Relaxed structures: P63/mmc BN(0001) on F-43m AlSb(110)

10 cells of BN(0001) on 2 of AlSb(110), with [1-100] along [1-10]; the film is strained by +0.6% and −1.5% in the plane and +0.2% along its normal. The learned potential PET-MAD placed the film on the substrate, for up to three pairs of terminations. DFT then relaxed up to 6 Å on each side of the interface, with the rest of the substrate held and the rest of the film rigid, and the same atoms of each slab alone.

The strained slab of P63/mmc BN(0001) alone (60 B and 60 N atoms), relaxed in r2SCAN+rVV10:
120
Lattice="4.3594 0 0 0 12.3304 0 0 0 30.24" pbc="T T F"
N 1.695 0.228 6.823
B 3.142 0.227 6.821
B 0.962 1.461 6.822
N 3.874 1.461 6.823
N 1.694 2.694 6.823
B 3.142 2.694 6.822
B 0.962 3.927 6.822
N 3.874 3.927 6.823
N 1.694 5.16 6.823
B 3.142 5.16 6.822
B 0.962 6.393 6.821
N 3.874 6.393 6.823
N 1.695 7.626 6.823
B 3.142 7.626 6.822
B 0.962 8.859 6.822
N 3.874 8.859 6.822
N 1.695 10.092 6.823
B 3.142 10.092 6.822
B 0.962 11.325 6.822
N 3.874 11.325 6.823
B 1.664 0.233 10.147
N 3.111 0.233 10.147
N 0.931 1.466 10.147
B 3.843 1.466 10.147
B 1.664 2.699 10.147
N 3.111 2.699 10.147
N 0.931 3.932 10.147
B 3.843 3.932 10.148
B 1.663 5.165 10.147
N 3.111 5.165 10.147
N 0.931 6.398 10.147
B 3.843 6.398 10.148
B 1.663 7.631 10.147
N 3.111 7.631 10.147
N 0.931 8.864 10.147
B 3.843 8.864 10.147
B 1.663 10.097 10.147
N 3.111 10.097 10.147
N 0.931 11.33 10.147
B 3.843 11.33 10.147
N 1.667 0.239 13.5
B 3.114 0.24 13.501
B 0.934 1.473 13.501
N 3.847 1.472 13.5
N 1.667 2.705 13.5
B 3.114 2.706 13.501
B 0.934 3.939 13.501
N 3.847 3.939 13.5
N 1.667 5.172 13.5
B 3.114 5.172 13.501
B 0.934 6.405 13.501
N 3.847 6.405 13.5
N 1.667 7.638 13.5
B 3.114 7.638 13.501
B 0.934 8.871 13.501
N 3.847 8.871 13.5
N 1.667 10.104 13.5
B 3.114 10.104 13.501
B 0.934 11.337 13.501
N 3.847 11.337 13.5
B 1.663 0.241 16.743
N 3.111 0.241 16.742
N 0.931 1.474 16.742
B 3.843 1.474 16.743
B 1.663 2.707 16.743
N 3.111 2.707 16.742
N 0.931 3.94 16.742
B 3.843 3.94 16.743
B 1.663 5.173 16.743
N 3.111 5.173 16.742
N 0.931 6.406 16.742
B 3.843 6.406 16.743
B 1.663 7.639 16.743
N 3.111 7.639 16.742
N 0.931 8.872 16.742
B 3.843 8.872 16.743
B 1.663 10.105 16.743
N 3.111 10.105 16.742
N 0.931 11.338 16.742
B 3.843 11.338 16.743
N 1.668 0.225 20.092
B 3.116 0.225 20.093
B 0.936 1.458 20.093
N 3.848 1.458 20.092
N 1.668 2.691 20.092
B 3.116 2.691 20.093
B 0.936 3.924 20.093
N 3.848 3.924 20.092
N 1.668 5.157 20.092
B 3.116 5.157 20.093
B 0.936 6.39 20.093
N 3.848 6.39 20.092
N 1.668 7.623 20.092
B 3.116 7.623 20.093
B 0.936 8.856 20.093
N 3.848 8.856 20.092
N 1.668 10.089 20.092
B 3.116 10.089 20.093
B 0.936 11.322 20.093
N 3.848 11.322 20.092
B 1.663 0.236 23.418
N 3.11 0.236 23.419
N 0.93 1.469 23.419
B 3.843 1.469 23.418
B 1.663 2.702 23.418
N 3.11 2.702 23.419
N 0.93 3.935 23.419
B 3.843 3.935 23.418
B 1.663 5.168 23.418
N 3.11 5.168 23.419
N 0.93 6.401 23.419
B 3.843 6.401 23.418
B 1.663 7.634 23.418
N 3.11 7.634 23.419
N 0.93 8.867 23.419
B 3.843 8.867 23.418
B 1.663 10.1 23.418
N 3.11 10.1 23.419
N 0.93 11.333 23.419
B 3.843 11.333 23.418
